Relaxed crystal structures

WNi2B2 (Cmmm), relaxed in r2SCAN:
{"group": "Cmmm", "cell": {"a": 2.894, "b": 11.737, "c": 2.782}, "sites": [["Ni", "4i", 0, 0.1555, 0], ["B", "4j", 0, 0.2964, 0.5], ["W", "2c", 0.5, 0, 0.5]]}

WNi2Ir2 (C2/m), relaxed in r2SCAN:
{"group": "I2/m", "cell": {"a": 5.999, "b": 3.716, "c": 5.87, "beta": 90.6}, "sites": [["W", "2a", 0, 0, 0], ["Ni", "4i", 0.2021, 0, 0.3912], ["Ir", "4i", 0.403, 0, 0.802]]}

Re2Ni2Ir (Cmcm), relaxed in r2SCAN:
{"group": "Cmcm", "cell": {"a": 12.953, "b": 4.658, "c": 4.276}, "sites": [["Ir", "4c", 0, 0.3336, 0.25], ["Re", "8g", 0.3928, 0.3337, 0.25], ["Ni", "8g", 0.2026, 0.3411, 0.25]]}

Re2Ni2Ir (P21/m), relaxed in r2SCAN:
{"group": "P2_1/m", "cell": {"a": 4.531, "b": 4.239, "c": 7.112, "beta": 109.34}, "sites": [["Ir", "2e", 0.7321, 0.25, 0.8105], ["Ni", "2e", 0.3346, 0.25, -0.0037], ["Re", "2e", 0.9262, 0.25, 0.204], ["Re", "2e", 0.5343, 0.25, 0.3955], ["Ni", "2e", 0.1194, 0.25, 0.599]]}

Ta2ReNi2 (I4/mmm), relaxed in r2SCAN:
{"group": "I4/mmm", "cell": {"a": 3.168, "c": 14.175}, "sites": [["Re", "2a", 0, 0, 0], ["Ta", "4e", 0, 0, 0.3871], ["Ni", "4e", 0, 0, 0.2042]]}

Ta2Ni2Os (I4/mmm), relaxed in r2SCAN:
{"group": "I4/mmm", "cell": {"a": 3.149, "c": 14.194}, "sites": [["Os", "2a", 0, 0, 0], ["Ta", "4e", 0, 0, 0.385], ["Ni", "4e", 0, 0, 0.2055]]}

Re2Ni2Os (Ama2), relaxed in r2SCAN:
{"group": "Ama2", "cell": {"a": 4.254, "b": 4.571, "c": 13.215}, "sites": [["Ni", "4b", 0.25, 0.3417, 0], ["Os", "4b", 0.25, 0.33, 0.2063], ["Re", "4b", 0.25, 0.3338, 0.4039], ["Re", "4b", 0.25, 0.3277, 0.6025], ["Ni", "4b", 0.25, 0.3401, 0.8066]]}
